YRhAl4Ge2 (R-3m)

The starting structure is a guess, made by putting other elements into another crystal's structure, and relaxing or resizing it with learned potentials.

The geometry is from r2SCAN (our DFT code, 500 eV cutoff) under symmetry constraints. Values from PBEsol (our DFT code) and the machine-learned potential PET-OMAD-S follow a separate relaxation.

Computing times, on virtual CPUs of a shared AMD EPYC server
Method | k-points | One run
r2SCAN (our DFT code) | 10×10×10 | 86 s on 1 CPU
r2SCAN (VASP) | 10×10×10 | not given
PBEsol (our DFT code) | 10×10×10 | 60 s on 1 CPU
r2SCAN+D3(BJ)+SOC (our DFT code) | 10×10×10 | 1.7 min on 2 CPUs
TASK (VASP) | 10×10×10 | not given
HSE06 (our DFT code) | 10×10×10 | 41 s on 16 CPUs
HSEsol (our DFT code) | 10×10×10 | 36 s on 16 CPUs
PET-OMAD-S | n/a | under 1 s on 1 CPU
One run is the wall time to compute the 8-atom cell from scratch, at fixed geometry with those k-points, plus any analysis of its bands, orbitals and charges, which differs between methods.

The density of states is a broadened average over interpolated bands, and can be 20% or more from the value at the Fermi level itself.

The crystal is trigonal (R-3m). Its primitive cell in POSCAR format:
YRhAl4Ge2
1.0
2.0478 3.5469 0
2.0478 -3.5469 0
-2.0478 -1.1823 -10.5324
Al Ge Y Rh
4 2 1 1
Direct
0.6145 0.8072 0.4217
0.3855 0.1928 0.5783
0.1587 0.5794 0.7381
0.8413 0.4206 0.2619
0.4443 0.7222 0.1665
0.5557 0.2778 0.8335
0 0 0
0 0.5 0.5

At 0 K, PBEsol finds no imaginary vibration at the zone centre.

Property | r2SCAN | PBEsol | PET-OMAD-S
Formation energy (eV/atom) | −0.671 | −0.603 | −0.597
Volume per atom (Å³) | 19.12 | 18.85 | 18.82
Bulk modulus (GPa) | n/a | 94 | 89
Density of states at E_F (states/eV per atom) | 0.22 | 0.27 | n/a
Shear modulus (GPa) | n/a | 51 | 50
Debye temperature from elasticity (K) | n/a | 401 | 395
Highest phonon at Γ (cm⁻¹) | n/a | 313 | 306

It has no band gap in r2SCAN. It has none in HSE06 or HSEsol either.